Relaxed crystal structures

Na3Fe2S4 (C2/c), relaxed in r2SCAN:
{"group": "C2/c", "cell": {"a": 12.449, "b": 9.395, "c": 6.352, "beta": 91.67}, "sites": [["Na", "8f", 0.1156, 0.1294, 0.5298], ["Na", "4e", 0, 0.4007, 0.25], ["Fe", "8f", 0.2933, 0.1269, 0.0796], ["S", "8f", 0.1125, 0.1758, 0.028], ["S", "8f", 0.3375, 0.0801, 0.4202]]}

TlFe4S5 (C2/m), relaxed in r2SCAN:
{"group": "I2/m", "cell": {"a": 8.461, "b": 13.764, "c": 8.317, "beta": 88.64}, "sites": [["Tl", "4i", 0.1966, 0, 0.3807], ["Fe", "8j", 0.0931, 0.2449, 0.2137], ["Fe", "8j", 0.2114, 0.2427, 0.9099], ["S", "4g", 0, 0.3363, 0], ["S", "8j", 0.2975, 0.1499, 0.1164], ["S", "8j", 0.1113, 0.1516, 0.7069]]}

K2Fe3S4 (Ibam), relaxed in r2SCAN:
{"group": "Ibam", "cell": {"a": 5.418, "b": 10.572, "c": 13.435}, "sites": [["K", "8j", 0.2393, 0.1235, 0], ["Fe", "4b", 0.5, 0, 0.25], ["Fe", "8g", 0, 0.2412, 0.25], ["S", "16k", 0.2379, 0.3713, 0.1463]]}

K2Fe5S6 (F222), relaxed in r2SCAN:
{"group": "F222", "cell": {"a": 5.335, "b": 16.412, "c": 13.409}, "sites": [["K", "8i", 0.25, 0.5924, 0.25], ["Fe", "4b", 0, 0, 0.5], ["Fe", "8f", 0, 0.161, 0], ["Fe", "8f", 0, 0.3341, 0], ["S", "16k", 0.2601, 0.0841, 0.0992], ["S", "8h", 0.25, 0.25, 0.9065]]}

K3Fe4S6 (C2/m), relaxed in r2SCAN:
{"group": "C2/m", "cell": {"a": 5.479, "b": 16.31, "c": 7.135, "beta": 113.24}, "sites": [["K", "2c", 0, 0, 0.5], ["K", "4h", 0, 0.3391, 0.5], ["Fe", "4g", 0, 0.0812, 0], ["Fe", "4g", 0, 0.2555, 0], ["S", "4i", 0.3295, 0, 0.2135], ["S", "8j", 0.1321, 0.1694, 0.8019]]}

Cs3Fe4S6 (C2/m), relaxed in r2SCAN:
{"group": "C2/m", "cell": {"a": 5.674, "b": 16.759, "c": 7.683, "beta": 112.74}, "sites": [["Cs", "2c", 0, 0, 0.5], ["Cs", "4h", 0, 0.3375, 0.5], ["Fe", "4g", 0, 0.0822, 0], ["Fe", "4g", 0, 0.2551, 0], ["S", "4i", 0.3095, 0, 0.1942], ["S", "8j", 0.1427, 0.1701, 0.8251]]}

K3Fe4S6 (Fmm2), relaxed in r2SCAN:
{"group": "Fmm2", "cell": {"a": 5.547, "b": 12.855, "c": 16.557}, "sites": [["K", "4a", 0, 0, 0], ["K", "4a", 0, 0, 0.322], ["K", "4a", 0, 0, 0.6503], ["Fe", "8b", 0.25, 0.25, 0.2414], ["Fe", "8b", 0.25, 0.25, 0.4068], ["S", "8c", 0, 0.1482, 0.4768], ["S", "8c", 0, 0.1488, 0.1692], ["S", "8c", 0, 0.1494, 0.8239]]}

K3Fe4S6 (C2/m), relaxed in PBEsol:
{"group": "C2/m", "cell": {"a": 5.255, "b": 15.746, "c": 6.845, "beta": 113.82}, "sites": [["K", "2c", 0, 0, 0.5], ["K", "4h", 0, 0.3344, 0.5], ["Fe", "4g", 0, 0.0829, 0], ["Fe", "4g", 0, 0.2487, 0], ["S", "4i", 0.3319, 0, 0.2022], ["S", "8j", 0.1548, 0.1685, 0.8108]]}
